Relaxed surfaces of ZrBi2 (I4/mcm)

Miller indices refer to the conventional cell with roughly a = 7.1 Å, c = 6.4 Å. A slab's termination, or an adsorbate's site, needn't be the most stable one. Unless it was free, the lattice is the bulk crystal's, which may come from another functional.

A (110) slab (8 Bi and 4 Zr atoms), relaxed in r2SCAN with the first 5 atoms held:
12
Lattice="5.9454 0 0 -2.6011 5.3461 0 0 0 23.5507" pbc="T T F"
Bi 5.106 0.525 11.01
Bi 2.511 2.148 11.01
Bi -0.465 4.01 12.54
Zr 0.836 1.337 13.53
Zr 2.508 4.01 13.53
Bi 3.809 1.337 7.318
Bi -0.465 4.01 8.345
Zr 0.836 1.337 8.55
Zr 2.508 4.01 8.55
Bi 3.809 1.337 14.491
Bi 0.917 3.146 16.076
Bi -1.846 4.873 16.076

A (110) slab (8 Bi and 4 Zr atoms), relaxed in r2SCAN with the first 6 atoms held:
12
Lattice="5.9454 0 0 -2.6011 5.3461 0 0 0 23.5507" pbc="T T F"
Bi 3.809 1.337 6.068
Bi -0.465 4.01 7.095
Zr 0.836 1.337 7.3
Zr 2.508 4.01 7.3
Bi 5.106 0.525 9.76
Bi 2.511 2.148 9.76
Bi -0.465 4.01 11.761
Zr 0.836 1.337 12.23
Zr 2.508 4.01 12.23
Bi 3.809 1.337 13.393
Bi 0.93 3.137 14.818
Bi -1.859 4.882 14.818

A (110) slab with F added as an adsorbate (16 Bi, 1 F and 8 Zr atoms), relaxed in r2SCAN with the first 12 atoms held:
25
Lattice="3.3442 5.3461 0 -8.5465 5.3461 0 0 0 23.5507" pbc="T T F"
Bi -5.029 3.146 6.225
Bi 0.917 3.146 6.225
Bi -7.791 4.873 6.225
Bi -1.846 4.873 6.225
Bi -2.137 1.337 7.81
Bi -4.738 6.683 7.81
Zr 0.836 1.337 8.77
Zr -3.437 4.01 8.77
Zr 2.508 4.01 8.77
Zr -1.765 6.683 8.77
Bi -6.41 4.01 9.76
Bi -0.465 4.01 9.76
Bi 2.504 5.816 11.312
Bi -3.391 5.942 11.294
Bi -0.136 7.342 11.271
Bi -6.009 7.634 11.361
Bi -6.366 4.042 13.075
Zr -3.338 3.904 13.572
Zr 0.801 1.387 13.72
Zr -1.873 6.66 13.835
Zr -5.879 9.3 14.188
Bi -0.436 4.048 14.261
Bi -4.863 6.191 14.966
Bi 1.142 6.706 15.067
F -5.403 9.286 16.041

A (110) slab with F added as an adsorbate (16 Bi, 1 F and 8 Zr atoms), relaxed in r2SCAN with the first 12 atoms held:
25
Lattice="3.3442 5.3461 0 -8.5465 5.3461 0 0 0 23.5507" pbc="T T F"
Bi -5.029 3.146 6.225
Bi 0.917 3.146 6.225
Bi -7.791 4.873 6.225
Bi -1.846 4.873 6.225
Bi -2.137 1.337 7.81
Bi -4.738 6.683 7.81
Zr 0.836 1.337 8.77
Zr -3.437 4.01 8.77
Zr 2.508 4.01 8.77
Zr -1.765 6.683 8.77
Bi -6.41 4.01 9.76
Bi -0.465 4.01 9.76
Bi -3.398 2.126 11.291
Bi -3.447 5.875 11.292
Bi -0.805 0.504 11.383
Bi -6.082 7.523 11.406
Bi -6.384 3.993 12.809
Zr -3.475 4.067 13.751
Zr -1.834 6.692 13.751
Bi -0.428 3.987 13.875
Zr -7.618 6.545 13.981
Zr -5.874 9.333 13.981
Bi -2.243 1.403 14.952
Bi -4.608 6.602 15.062
F -7.999 5.003 15.425

A (110) slab (16 Bi and 8 Zr atoms), relaxed in r2SCAN with the first 12 atoms held:
24
Lattice="3.3442 5.3461 0 -8.5465 5.3461 0 0 0 23.5507" pbc="T T F"
Bi -5.029 3.146 6.225
Bi 0.917 3.146 6.225
Bi -7.791 4.873 6.225
Bi -1.846 4.873 6.225
Bi -2.137 1.337 7.81
Bi -4.738 6.683 7.81
Zr 0.836 1.337 8.77
Zr -3.437 4.01 8.77
Zr 2.508 4.01 8.77
Zr -1.765 6.683 8.77
Bi -6.41 4.01 9.76
Bi -0.465 4.01 9.76
Bi -0.849 0.531 11.294
Bi -3.43 2.146 11.296
Bi -3.416 5.856 11.316
Bi -6.053 7.505 11.311
Bi -6.41 4.009 13.173
Zr 0.838 1.349 13.755
Zr -3.427 4.016 13.765
Zr 2.498 4.002 13.755
Zr -1.766 6.671 13.765
Bi -0.461 4.007 14.429
Bi -4.739 6.683 14.934
Bi -2.136 1.336 15.009
